Relaxed structures from a DFT study of these cases:
- interstitial C in Ta2Si (I4/mcm)
- off-center C on Ta's site in Ta2Si (I4/mcm)
- C on Si's site in Ta2Si (I4/mcm)

They can include metastable forms and reference structures, such as a clean host or a free molecule. Learned potentials proposed many of the starting structures, and made any amorphous part.

A periodic cell (CSi64Ta128), relaxed in r2SCAN:
193
Lattice="-12.3327 0 -10.1034 0 -12.3327 10.1034 -12.3327 0 10.1034" pbc="T T T"
Si -12.379 0 -8.841
Ta -10.321 -1.071 -7.533
Ta -13.347 -4.098 -5.054
Ta -14.415 -1.004 -5.052
Ta -8.239 -1.01 -5.065
Ta -11.335 -2.086 -5.044
Si -12.331 -6.166 -3.789
Si -15.416 -3.081 -3.789
Si -9.246 -3.083 -3.792
Si -6.167 -0.004 -3.792
Ta -13.347 -8.235 -2.523
Ta -10.254 -7.168 -2.525
Ta -14.409 -5.16 -2.529
Ta -17.484 -4.098 -2.523
Ta -11.322 -4.087 -2.53
Ta -13.336 -2.073 -2.53
Ta -7.173 -2.077 -2.526
Ta -16.417 -1.004 -2.525
Ta -10.257 -1.008 -2.53
Si -12.334 -6.157 -1.268
Si -15.406 -3.085 -1.268
Si -9.249 -3.081 -1.265
Si -12.331 0 -1.265
Si -6.168 0 -1.265
Ta -13.363 -10.252 -0.011
Ta -11.33 -8.219 -0.011
Ta -14.411 -7.171 -0.005
Ta -8.241 -7.158 -0.003
Ta -16.421 -5.161 -0.005
Ta -10.257 -5.153 -0.001
Ta -19.502 -4.114 -0.011
Ta -13.338 -4.088 -0.001
Ta -7.176 -4.087 0
Ta -17.468 -2.08 -0.011
Ta -11.324 -2.075 -0.004
Ta -5.162 -2.074 0
Ta -20.511 -1.071 -0.045
Ta -14.402 -1.007 -0.001
Ta -8.244 -1.006 -0.003
Ta -2.091 -1.008 -0.003
Si -15.422 -9.247 1.262
Si -9.249 -9.204 1.263
Si -18.497 -6.173 1.262
Si -12.335 -6.16 1.262
Si -6.164 -6.16 1.264
Si -21.582 -3.129 1.263
Si -15.409 -3.086 1.262
Si -9.249 -3.078 1.263
Si -3.09 -3.086 1.264
C -21.582 0 1.263
Si -18.453 0 1.263
Si -12.328 0 1.263
Si -6.171 0 1.263
Ta -14.424 -11.324 2.529
Ta -11.377 -10.206 2.531
Ta -13.351 -8.231 2.527
Ta -7.169 -8.219 2.537
Ta -16.422 -7.173 2.525
Ta -10.258 -7.158 2.529
Ta -4.088 -7.171 2.531
Ta -20.574 -5.174 2.529
Ta -14.409 -5.16 2.525
Ta -8.242 -5.153 2.527
Ta -2.078 -5.161 2.531
Ta -17.481 -4.101 2.527
Ta -11.323 -4.087 2.526
Ta -5.161 -4.088 2.527
Ta -19.455 -2.127 2.531
Ta -13.337 -2.074 2.526
Ta -7.175 -2.075 2.529
Ta -1.031 -2.08 2.537
Ta -16.408 -1.008 2.529
Ta -10.255 -1.006 2.528
Ta -4.097 -1.007 2.527
Ta -8.178 -11.261 2.571
Si -12.353 -12.32 3.792
Si -15.42 -9.247 3.789
Si -9.263 -9.23 3.792
Si -18.496 -6.171 3.789
Si -12.335 -6.162 3.789
Si -6.165 -6.157 3.793
Si -21.569 -3.103 3.792
Si -15.411 -3.086 3.789
Si -9.25 -3.081 3.791
Si -3.093 -3.085 3.793
Si -18.479 -0.013 3.792
Si -12.331 0 3.791
Si -6.168 0 3.791
Ta -10.26 -11.323 5.038
Ta -5.152 -8.235 5.049
Ta -16.424 -11.323 5.053
Ta -19.506 -10.256 5.052
Ta -13.347 -10.252 5.057
Ta -7.164 -10.247 5.06
Ta -17.491 -8.242 5.053
Ta -11.33 -8.235 5.057
Ta -20.572 -7.174 5.053
Ta -14.409 -7.173 5.053
Ta -8.245 -7.168 5.051
Ta -2.076 -7.173 5.055
Ta -22.586 -5.165 5.051
Ta -16.422 -5.16 5.053
Ta -10.259 -5.158 5.053
Ta -4.09 -5.16 5.055
Ta -19.502 -4.097 5.057
Ta -13.34 -4.091 5.053
Ta -7.177 -4.087 5.056
Ta -17.485 -2.08 5.057
Ta -11.326 -2.077 5.052
Ta -5.163 -2.073 5.056
Ta -14.408 -1.01 5.053
Ta -8.242 -1.008 5.056
Si -18.5 -12.329 6.318
Si -12.332 -12.329 6.311
Si -21.578 -9.25 6.318
Si -9.253 -9.25 6.311
Si -3.083 -9.251 6.315
Si -15.416 -9.246 6.315
Si -18.496 -6.166 6.315
Si -12.336 -6.166 6.315
Si -6.168 -6.166 6.315
Si -15.416 -3.086 6.315
Si -9.253 -3.083 6.318
Si -12.332 -0.004 6.318
Ta -20.572 -11.323 7.591
Ta -14.408 -11.323 7.576
Ta -8.242 -11.325 7.573
Ta -2.082 -11.329 7.578
Ta -17.485 -10.252 7.573
Ta -11.326 -10.256 7.578
Ta -5.163 -10.26 7.573
Ta -19.502 -8.235 7.573
Ta -13.34 -8.242 7.577
Ta -7.177 -8.246 7.573
Ta -16.422 -7.173 7.576
Ta -10.259 -7.174 7.576
Ta -4.09 -7.173 7.574
Ta -20.572 -5.158 7.576
Ta -14.409 -5.16 7.576
Ta -8.245 -5.165 7.578
Ta -17.491 -4.091 7.577
Ta -11.33 -4.097 7.573
Ta -13.347 -2.08 7.573
Ta -7.164 -2.086 7.569
Ta -16.424 -1.01 7.576
Ta -10.26 -1.01 7.591
Si -18.479 -12.32 8.837
Si -9.25 -9.252 8.838
Si -21.569 -9.23 8.837
Si -15.411 -9.247 8.84
Si -3.093 -9.248 8.836
Si -18.496 -6.162 8.84
Si -12.335 -6.171 8.84
Si -6.165 -6.176 8.836
Si -15.42 -3.086 8.84
Si -9.263 -3.103 8.837
Si -12.353 -0.013 8.837
Ta -22.654 -11.261 10.058
Ta -16.408 -11.324 10.1
Ta -10.255 -11.327 10.101
Ta -4.097 -11.325 10.103
Ta -13.337 -10.259 10.103
Ta -7.175 -10.258 10.1
Ta -19.455 -10.206 10.098
Ta -17.481 -8.231 10.102
Ta -11.323 -8.245 10.103
Ta -5.161 -8.245 10.102
Ta -14.409 -7.173 10.105
Ta -8.242 -7.18 10.103
Ta -16.422 -5.16 10.105
Ta -10.258 -5.174 10.1
Ta -13.351 -4.101 10.102
Ta -11.377 -2.127 10.098
Si -9.249 -9.254 11.366
Si -15.409 -9.247 11.367
Si -12.335 -6.173 11.367
Ta -14.402 -11.325 12.63
Ta -8.244 -11.327 12.632
Ta -17.468 -10.252 12.641
Ta -11.324 -10.258 12.633
Ta -5.162 -10.259 12.63
Ta -13.338 -8.245 12.63
Ta -7.176 -8.245 12.63
Ta -10.257 -7.18 12.63
Ta -11.33 -4.114 12.641
Si -9.249 -9.252 13.895
Si -15.406 -9.248 13.897
Si -12.334 -6.176 13.897
Ta -16.417 -11.329 15.155
Ta -10.257 -11.325 15.159
Ta -13.336 -10.26 15.16
Ta -11.322 -8.246 15.16
Ta -11.335 -10.247 17.673

A periodic cell (CSi64Ta128), relaxed in r2SCAN:
193
Lattice="-12.3327 0 -10.1034 0 -12.3327 10.1034 -12.3327 0 10.1034" pbc="T T T"
Ta -13.343 -2.069 -7.555
Ta -10.381 -1.131 -7.35
Ta -8.255 -1.032 -5.054
Ta -13.356 -4.107 -5.048
Ta -11.353 -2.103 -4.992
Ta -14.437 -1.008 -5.029
Si -12.344 -6.169 -3.787
Si -15.419 -3.095 -3.787
Si -9.243 -3.097 -3.771
Si -6.177 -0.008 -3.797
Ta -10.263 -7.166 -2.534
Ta -14.415 -5.165 -2.525
Ta -8.237 -5.166 -2.517
Ta -11.327 -4.095 -2.518
Ta -13.344 -2.078 -2.518
Ta -7.168 -2.081 -2.515
Ta -16.416 -1.013 -2.534
Ta -10.258 -1.009 -2.514
Ta -4.092 -1.008 -2.524
Si -12.338 -6.161 -1.265
Si -15.411 -3.089 -1.265
Si -9.25 -3.087 -1.257
Si -12.336 0 -1.257
Si -6.169 0 -1.266
Ta -20.487 -1.076 -0.099
Ta -13.359 -10.24 -0.023
Ta -11.333 -8.217 -0.012
Ta -14.412 -7.17 -0.005
Ta -8.241 -7.168 0.002
Ta -16.42 -5.163 -0.005
Ta -10.258 -5.16 0.004
Ta -19.49 -4.11 -0.023
Ta -13.341 -4.092 0.004
Ta -7.171 -4.089 0.003
Ta -17.466 -2.083 -0.012
Ta -11.326 -2.077 0.002
Ta -5.153 -2.074 0.002
Ta -14.41 -1.008 0.004
Ta -8.242 -1.008 0
Ta -2.081 -0.999 -0.002
C -21.926 -0.343 1.103
Si -9.265 -9.246 1.249
Si -18.496 -0.015 1.249
Si -12.402 -12.292 1.297
Si -15.424 -9.243 1.257
Si -18.493 -6.174 1.257
Si -12.335 -6.164 1.267
Si -6.165 -6.167 1.263
Si -21.542 -3.153 1.297
Si -15.413 -3.086 1.267
Si -9.248 -3.083 1.264
Si -3.071 -3.078 1.264
Si -12.332 0.001 1.264
Si -6.167 0.001 1.261
Ta -14.448 -11.309 2.537
Ta -11.379 -10.206 2.539
Ta -13.355 -8.233 2.53
Ta -7.182 -8.245 2.518
Ta -16.42 -7.171 2.524
Ta -10.253 -7.183 2.527
Ta -4.093 -7.177 2.525
Ta -20.558 -5.198 2.537
Ta -14.408 -5.158 2.531
Ta -8.246 -5.161 2.523
Ta -23.651 -4.094 2.549
Ta -17.482 -4.105 2.53
Ta -11.323 -4.09 2.526
Ta -5.153 -4.092 2.522
Ta -19.456 -2.129 2.539
Ta -13.339 -2.074 2.526
Ta -7.171 -2.078 2.525
Ta -16.432 -1.004 2.527
Ta -10.255 -1.006 2.523
Ta -4.094 -1.008 2.525
Si -12.401 -12.303 3.827
Si -9.258 -9.283 3.769
Si -15.423 -9.235 3.795
Si -18.485 -6.174 3.795
Si -12.329 -6.162 3.791
Si -6.171 -6.171 3.783
Si -21.553 -3.151 3.827
Si -15.412 -3.08 3.791
Si -9.249 -3.083 3.786
Si -3.086 -3.085 3.79
Si -18.533 -0.008 3.769
Si -12.332 0.001 3.786
Si -6.165 0 3.785
Ta -10.281 -11.338 5.049
Ta -19.505 -10.256 5.043
Ta -7.196 -10.279 5.025
Ta -5.172 -8.256 5.042
Ta -8.253 -7.19 5.037
Ta -2.083 -7.177 5.044
Ta -4.094 -5.166 5.044
Ta -7.175 -4.094 5.044
Ta -11.324 -2.075 5.046
Ta -5.16 -2.078 5.049
Ta -8.238 -1.008 5.045
Ta -16.426 -11.314 5.053
Ta -13.352 -10.241 5.069
Ta -17.49 -8.24 5.057
Ta -11.326 -8.236 5.054
Ta -20.563 -7.177 5.053
Ta -14.404 -7.166 5.06
Ta -22.59 -5.188 5.074
Ta -16.415 -5.154 5.06
Ta -10.252 -5.16 5.051
Ta -19.491 -4.103 5.069
Ta -13.336 -4.086 5.056
Ta -17.485 -2.076 5.054
Ta -14.409 -1.002 5.051
Si -18.495 -12.327 6.306
Si -12.347 -12.327 6.332
Si -9.258 -9.26 6.306
Si -3.093 -9.255 6.302
Si -21.577 -9.245 6.306
Si -15.415 -9.24 6.322
Si -18.489 -6.166 6.322
Si -12.328 -6.156 6.32
Si -6.172 -6.176 6.302
Si -15.406 -3.078 6.32
Si -9.248 -3.086 6.31
Ta -7.146 -2.096 7.539
Ta -20.569 -11.319 7.574
Ta -14.415 -11.32 7.587
Ta -8.245 -11.328 7.574
Ta -2.088 -11.321 7.569
Ta -11.33 -10.251 7.589
Ta -5.168 -10.263 7.564
Ta -17.485 -10.247 7.57
Ta -7.18 -8.252 7.564
Ta -19.497 -8.235 7.57
Ta -13.338 -8.231 7.583
Ta -1.027 -8.232 7.573
Ta -16.415 -7.166 7.581
Ta -10.258 -7.175 7.579
Ta -4.095 -7.178 7.562
Ta -8.238 -5.171 7.569
Ta -14.399 -5.15 7.589
Ta -17.48 -4.088 7.583
Ta -11.322 -4.082 7.588
Ta -5.149 -4.11 7.573
Ta -13.332 -2.073 7.588
Ta -10.253 -1.003 7.555
Si -18.463 -12.318 8.815
Si -9.25 -9.252 8.837
Si -21.567 -9.214 8.815
Si -15.413 -9.243 8.844
Si -3.099 -9.246 8.83
Si -18.493 -6.163 8.844
Si -12.33 -6.156 8.848
Si -6.163 -6.182 8.83
Si -15.405 -3.081 8.848
Si -9.243 -3.094 8.822
Ta -22.658 -11.237 10.004
Ta -16.418 -11.324 10.105
Ta -10.258 -11.325 10.103
Ta -4.095 -11.323 10.098
Ta -13.339 -10.254 10.106
Ta -7.175 -10.258 10.1
Ta -19.484 -10.235 10.101
Ta -17.487 -8.237 10.099
Ta -11.324 -8.237 10.105
Ta -5.163 -8.246 10.098
Ta -14.405 -7.169 10.108
Ta -8.24 -7.179 10.098
Ta -16.418 -5.155 10.108
Ta -10.249 -5.164 10.102
Ta -13.299 -4.049 10.111
Ta -11.22 -1.971 10.161
Si -9.249 -9.251 11.364
Si -15.416 -9.248 11.366
Si -12.327 -6.154 11.367
Ta -20.648 -11.398 12.535
Ta -14.41 -11.329 12.627
Ta -8.242 -11.326 12.627
Ta -17.495 -10.265 12.622
Ta -11.328 -10.254 12.628
Ta -5.16 -10.256 12.628
Ta -13.341 -8.237 12.625
Ta -7.173 -8.243 12.628
Ta -10.258 -7.177 12.628
Ta -14.408 -5.158 12.624
Si -15.421 -9.254 13.887
Si -9.249 -9.249 13.889
Si -12.334 -6.169 13.893
Ta -16.44 -11.336 15.141
Ta -10.258 -11.321 15.149
Ta -13.344 -10.258 15.148
Ta -11.327 -8.243 15.152
Si -12.336 -12.331 16.414
Ta -11.346 -10.229 17.643
Si -12.344 -12.326 18.926

A periodic cell (CSi64Ta128), relaxed in r2SCAN:
193
Lattice="-12.3327 0 -10.1034 0 -12.3327 10.1034 -12.3327 0 10.1034" pbc="T T T"
Si -12.378 -0.024 -8.821
Ta -10.279 -1.029 -7.561
Si -12.345 0 -6.315
Ta -11.329 -2.08 -5.056
Ta -8.246 -1.005 -5.072
Ta -13.343 -4.094 -5.047
Ta -14.413 -1.01 -5.049
Si -12.338 -6.165 -3.786
Si -15.415 -3.089 -3.786
Si -9.251 -3.077 -3.794
Si -12.327 -0.002 -3.794
Ta -10.261 -7.158 -2.534
Ta -14.411 -5.161 -2.52
Ta -8.244 -5.148 -2.532
Ta -11.325 -4.089 -2.525
Ta -19.508 -2.081 -2.515
Ta -13.338 -2.075 -2.525
Ta -7.176 -2.069 -2.534
Ta -16.407 -1.012 -2.534
Ta -10.253 -1.004 -2.529
Ta -4.099 -1.009 -2.533
Si -12.332 -6.166 -1.261
Si -15.416 -3.083 -1.261
Si -9.249 -3.076 -1.266
Si -18.435 -0.016 -1.274
Si -12.325 0 -1.266
Ta -13.361 -10.26 0
Ta -11.34 -8.25 0
Ta -14.409 -7.177 0
Ta -8.239 -7.148 0
Ta -16.427 -5.16 0
Ta -10.253 -5.148 0
Ta -19.51 -4.112 0
Ta -13.339 -4.09 0
Ta -7.177 -4.077 0
Ta -17.499 -2.09 0
Ta -11.323 -2.073 0
Ta -5.162 -2.071 0
Ta -20.593 -1.136 0
Ta -14.397 -1.003 0
Ta -8.241 -1.004 0
Ta -2.102 -1.014 0
Si -15.425 -9.25 1.265
Si -9.266 -9.186 1.274
Si -18.5 -6.176 1.265
Si -12.332 -6.166 1.261
Si -6.163 -6.139 1.275
Si -21.606 -3.129 1.282
Si -15.416 -3.083 1.261
Si -9.249 -3.076 1.266
Si -3.087 -3.082 1.266
Si -18.435 -0.016 1.274
Si -12.325 0 1.266
Ta -14.428 -11.323 2.537
Ta -17.498 -10.259 2.536
Ta -11.331 -10.259 2.515
Ta -19.509 -8.248 2.536
Ta -13.346 -8.244 2.526
Ta -7.172 -8.238 2.518
Ta -16.425 -7.176 2.527
Ta -10.261 -7.158 2.534
Ta -4.072 -7.155 2.544
Ta -20.572 -5.179 2.537
Ta -14.411 -5.161 2.52
Ta -2.07 -5.153 2.528
Ta -8.244 -5.148 2.532
Ta -17.494 -4.097 2.526
Ta -11.325 -4.089 2.525
Ta -5.16 -4.078 2.532
Ta -19.508 -2.081 2.515
Ta -13.338 -2.075 2.525
Ta -7.176 -2.069 2.534
Ta -1.016 -2.086 2.533
Ta -16.407 -1.012 2.534
Ta -10.253 -1.004 2.529
Ta -4.099 -1.009 2.533
Si -9.248 -9.26 3.773
Si -15.421 -9.248 3.792
Si -18.498 -6.171 3.792
Si -12.338 -6.165 3.786
Si -6.162 -6.16 3.789
Si -21.582 -3.095 3.788
Si -15.415 -3.089 3.786
Si -9.251 -3.077 3.794
Si -3.087 -3.083 3.795
Si -12.327 -0.002 3.794
Ta -10.254 -11.329 5.031
Ta -7.18 -10.263 5.02
Ta -11.324 -8.244 5.042
Ta -14.408 -7.175 5.047
Ta -8.24 -7.175 5.039
Ta -16.424 -5.159 5.047
Ta -10.26 -5.163 5.049
Ta -13.343 -4.094 5.047
Ta -17.493 -2.075 5.042
Ta -14.413 -1.01 5.049
Ta -16.425 -11.323 5.065
Ta -19.512 -10.263 5.084
Ta -13.34 -10.255 5.05
Ta -17.493 -8.243 5.052
Ta -5.16 -8.243 5.051
Ta -20.572 -7.175 5.065
Ta -2.076 -7.175 5.056
Ta -22.592 -5.163 5.055
Ta -4.092 -5.159 5.056
Ta -19.505 -4.09 5.05
Ta -7.172 -4.09 5.053
Ta -11.329 -2.08 5.056
Ta -5.161 -2.075 5.061
Ta -8.246 -1.005 5.072
Si -18.51 -12.331 6.331
Si -6.171 -12.33 6.301
Si -21.581 -9.26 6.331
Si -9.247 -9.254 6.301
Si -15.41 -9.245 6.314
Si -3.088 -9.248 6.311
Si -18.495 -6.16 6.314
Si -12.333 -6.17 6.309
Si -6.165 -6.171 6.311
Si -15.419 -3.083 6.309
Si -9.249 -3.095 6.315
Si -12.345 0 6.315
Ta -14.397 -11.327 7.571
Ta -8.241 -11.324 7.566
Ta -2.095 -11.323 7.567
Ta -23.663 -10.259 7.588
Ta -17.487 -10.256 7.585
Ta -11.318 -10.259 7.57
Ta -5.165 -10.259 7.568
Ta -19.505 -8.238 7.585
Ta -13.328 -8.243 7.572
Ta -7.176 -8.248 7.568
Ta -1.013 -8.244 7.578
Ta -16.405 -7.155 7.559
Ta -10.259 -7.182 7.571
Ta -4.093 -7.176 7.577
Ta -14.402 -5.153 7.575
Ta -8.24 -5.179 7.567
Ta -17.492 -4.078 7.572
Ta -11.336 -4.1 7.571
Ta -5.161 -4.097 7.578
Ta -13.349 -2.086 7.571
Ta -10.279 -1.029 7.561
Ta -20.581 -11.331 7.701
Si -6.17 -12.33 8.836
Si -9.247 -9.253 8.836
Si -3.093 -9.25 8.838
Si -21.599 -9.186 8.83
Si -15.388 -9.246 8.828
Si -12.332 -6.17 8.837
Si -6.167 -6.176 8.838
Si -18.495 -6.139 8.828
Si -15.42 -3.082 8.837
Si -9.273 -3.129 8.821
Si -12.378 -0.024 8.821
C -20.654 -11.405 10.103
Ta -22.718 -11.344 10.103
Ta -16.398 -11.322 10.103
Ta -10.253 -11.324 10.103
Ta -4.099 -11.324 10.103
Ta -13.326 -10.26 10.103
Ta -7.177 -10.26 10.103
Ta -19.246 -9.997 10.103
Ta -11.32 -8.245 10.103
Ta -5.164 -8.248 10.103
Ta -17.381 -8.132 10.103
Ta -14.398 -7.169 10.103
Ta -8.24 -7.182 10.103
Ta -10.264 -5.186 10.103
Ta -16.418 -5.148 10.103
Ta -13.343 -4.094 10.103
Ta -11.328 -2.079 10.103
Si -6.17 -12.33 11.371
Si -9.247 -9.253 11.371
Si -15.388 -9.246 11.379
Si -12.332 -6.17 11.37
Ta -20.581 -11.331 12.506
Ta -14.397 -11.327 12.635
Ta -8.241 -11.324 12.641
Ta -17.487 -10.256 12.622
Ta -11.318 -10.259 12.637
Ta -13.328 -8.243 12.635
Ta -10.259 -7.182 12.636
Ta -11.336 -4.1 12.636
Si -18.51 -12.331 13.876
Si -6.171 -12.33 13.906
Si -9.247 -9.254 13.906
Si -15.41 -9.245 13.893
Si -12.333 -6.17 13.898
Ta -16.425 -11.323 15.142
Ta -10.254 -11.329 15.176
Ta -13.34 -10.255 15.156
Ta -11.324 -8.244 15.165

A periodic cell (CSi64Ta127), relaxed in r2SCAN:
192
Lattice="-12.3327 0 -10.1034 0 -12.3327 10.1034 -12.3327 0 10.1034" pbc="T T T"
Si -12.32 -0.045 -8.898
Ta -13.348 -2.082 -7.563
Ta -10.306 -1.045 -7.509
Ta -14.417 -1.019 -5.052
Ta -8.246 -1.003 -5.057
Ta -13.352 -4.104 -5.043
Ta -11.343 -2.101 -5.04
Si -12.323 -6.172 -3.774
Si -15.422 -3.079 -3.777
Si -9.248 -3.082 -3.788
Si -12.334 -0.004 -3.799
Si -6.168 -0.001 -3.788
Ta -14.409 -5.161 -2.516
Ta -17.501 -4.081 -2.524
Ta -11.326 -4.09 -2.519
Ta -19.525 -2.057 -2.516
Ta -13.344 -2.077 -2.519
Ta -7.175 -2.074 -2.52
Ta -16.438 -0.995 -2.512
Ta -10.261 -1.008 -2.531
Si -12.326 -6.176 -1.26
Si -15.425 -3.079 -1.256
Si -9.25 -3.08 -1.263
Si -12.333 0.001 -1.268
Si -6.17 0.001 -1.263
Ta -13.345 -10.267 0.002
Ta -11.315 -8.238 0.002
Ta -14.405 -7.177 0.006
Ta -8.247 -7.165 -0.014
Ta -16.428 -5.154 0.006
Ta -10.249 -5.156 0.002
Ta -19.518 -4.075 0.004
Ta -13.343 -4.097 0.004
Ta -7.176 -4.087 -0.001
Ta -17.507 -2.064 0.004
Ta -11.329 -2.075 -0.002
Ta -5.163 -2.073 -0.001
Ta -14.409 -0.999 0
Ta -8.246 -1.003 0.003
Ta -2.085 -1.003 -0.014
Ta -20.854 -0.728 0.057
Si -9.205 -9.262 1.205
Si -15.404 -9.256 1.262
Si -18.504 -6.158 1.261
Si -12.326 -6.178 1.262
Si -6.168 -6.161 1.263
Si -15.424 -3.078 1.261
Si -9.25 -3.08 1.265
Si -3.088 -3.082 1.263
Si -21.611 -3.042 1.254
Si -12.332 -0.001 1.263
Si -6.169 0 1.265
Ta -11.192 -10.39 2.346
Ta -14.405 -11.348 2.509
Ta -13.307 -8.275 2.524
Ta -7.168 -8.234 2.54
Ta -16.424 -7.174 2.521
Ta -10.234 -7.177 2.509
Ta -4.082 -7.173 2.531
Ta -14.409 -5.158 2.521
Ta -8.238 -5.157 2.53
Ta -2.076 -5.168 2.531
Ta -20.586 -5.146 2.511
Ta -17.507 -4.076 2.532
Ta -11.325 -4.092 2.522
Ta -5.162 -4.087 2.529
Ta -19.531 -2.051 2.489
Ta -13.342 -2.074 2.524
Ta -7.175 -2.075 2.527
Ta -16.436 -0.996 2.511
Ta -10.26 -1.008 2.531
Ta -4.093 -1.011 2.53
Ta -8.204 -11.276 2.595
Si -12.337 -12.328 3.783
Si -15.409 -9.255 3.776
Si -9.254 -9.245 3.783
Si -18.504 -6.164 3.781
Si -12.327 -6.173 3.776
Si -6.158 -6.158 3.795
Si -21.577 -3.1 3.798
Si -15.418 -3.078 3.781
Si -9.252 -3.083 3.792
Si -3.092 -3.092 3.795
Si -18.482 -0.006 3.798
Ta -16.415 -11.327 5.044
Ta -10.258 -11.324 5.04
Ta -13.33 -10.256 5.026
Ta -11.326 -8.252 5.026
Ta -17.487 -8.243 5.046
Ta -20.575 -7.166 5.047
Ta -14.409 -7.174 5.035
Ta -16.424 -5.158 5.041
Ta -10.255 -5.167 5.044
Ta -19.503 -4.091 5.047
Ta -13.34 -4.095 5.046
Ta -17.492 -2.079 5.047
Ta -14.416 -1.008 5.047
Ta -8.248 -1.001 5.05
Ta -19.505 -10.252 5.057
Ta -7.148 -10.24 5.063
Ta -5.145 -8.23 5.061
Ta -8.23 -7.166 5.051
Ta -2.073 -7.177 5.069
Ta -22.592 -5.163 5.057
Ta -4.09 -5.159 5.067
Ta -7.176 -4.087 5.062
Ta -11.33 -2.077 5.057
Ta -5.163 -2.073 5.062
Si -18.501 -12.33 6.317
Si -15.407 -9.251 6.303
Si -3.078 -9.259 6.329
Si -21.581 -9.242 6.323
Si -9.246 -9.248 6.304
Si -18.495 -6.165 6.309
Si -12.331 -6.175 6.303
Si -6.17 -6.161 6.326
Si -15.417 -3.087 6.309
Si -9.253 -3.081 6.317
Si -12.34 -0.001 6.323
Ta -20.576 -11.32 7.559
Ta -14.407 -11.329 7.564
Ta -8.242 -11.322 7.572
Ta -23.638 -10.277 7.613
Ta -17.492 -10.256 7.572
Ta -11.323 -10.259 7.567
Ta -5.159 -10.257 7.584
Ta -0.987 -8.262 7.575
Ta -19.513 -8.231 7.576
Ta -13.335 -8.247 7.567
Ta -7.172 -8.239 7.585
Ta -22.562 -7.182 7.596
Ta -16.418 -7.175 7.569
Ta -10.253 -7.175 7.564
Ta -4.089 -7.173 7.587
Ta -20.574 -5.155 7.571
Ta -14.407 -5.164 7.569
Ta -8.255 -5.144 7.591
Ta -17.492 -4.09 7.57
Ta -11.326 -4.09 7.572
Ta -13.351 -2.069 7.576
Ta -16.427 -1.008 7.571
Ta -10.262 -1.006 7.559
Si -15.411 -9.257 8.836
Si -3.074 -9.256 8.844
Si -9.25 -9.249 8.835
Si -18.499 -6.161 8.836
Si -12.325 -6.171 8.836
Si -6.171 -6.157 8.847
Si -15.421 -3.084 8.836
Si -18.554 -12.328 8.859
Si -21.583 -9.33 8.877
Si -9.254 -3.028 8.859
Si -12.253 0.001 8.877
Ta -16.439 -11.337 10.1
Ta -10.257 -11.325 10.101
Ta -4.094 -11.333 10.105
Ta -13.336 -10.261 10.098
Ta -7.174 -10.254 10.102
Ta -19.4 -10.174 10.082
Ta -17.468 -8.218 10.103
Ta -11.321 -8.246 10.098
Ta -5.152 -8.239 10.108
Ta -14.401 -7.181 10.098
Ta -8.25 -7.173 10.103
Ta -16.423 -5.159 10.101
Ta -10.246 -5.144 10.1
Ta -13.364 -4.114 10.103
Ta -11.408 -2.182 10.082
C -22.118 -11.797 11.332
Si -18.54 -12.304 11.358
Si -15.406 -9.253 11.364
Si -9.249 -9.25 11.366
Si -12.329 -6.176 11.364
Ta -14.406 -11.326 12.634
Ta -8.242 -11.323 12.635
Ta -11.324 -10.258 12.622
Ta -5.157 -10.258 12.625
Ta -17.467 -10.248 12.642
Ta -13.333 -8.249 12.634
Ta -7.175 -8.24 12.628
Ta -10.256 -7.176 12.634
Ta -11.335 -4.115 12.642
Si -12.334 -12.33 13.897
Si -6.166 -12.33 13.895
Si -15.403 -9.246 13.902
Si -9.252 -9.249 13.897
Si -12.336 -6.179 13.902
Ta -16.419 -11.322 15.16
Ta -10.266 -11.316 15.166
Ta -13.336 -10.259 15.171
Ta -11.323 -8.246 15.171
Ta -14.4 -11.353 17.7
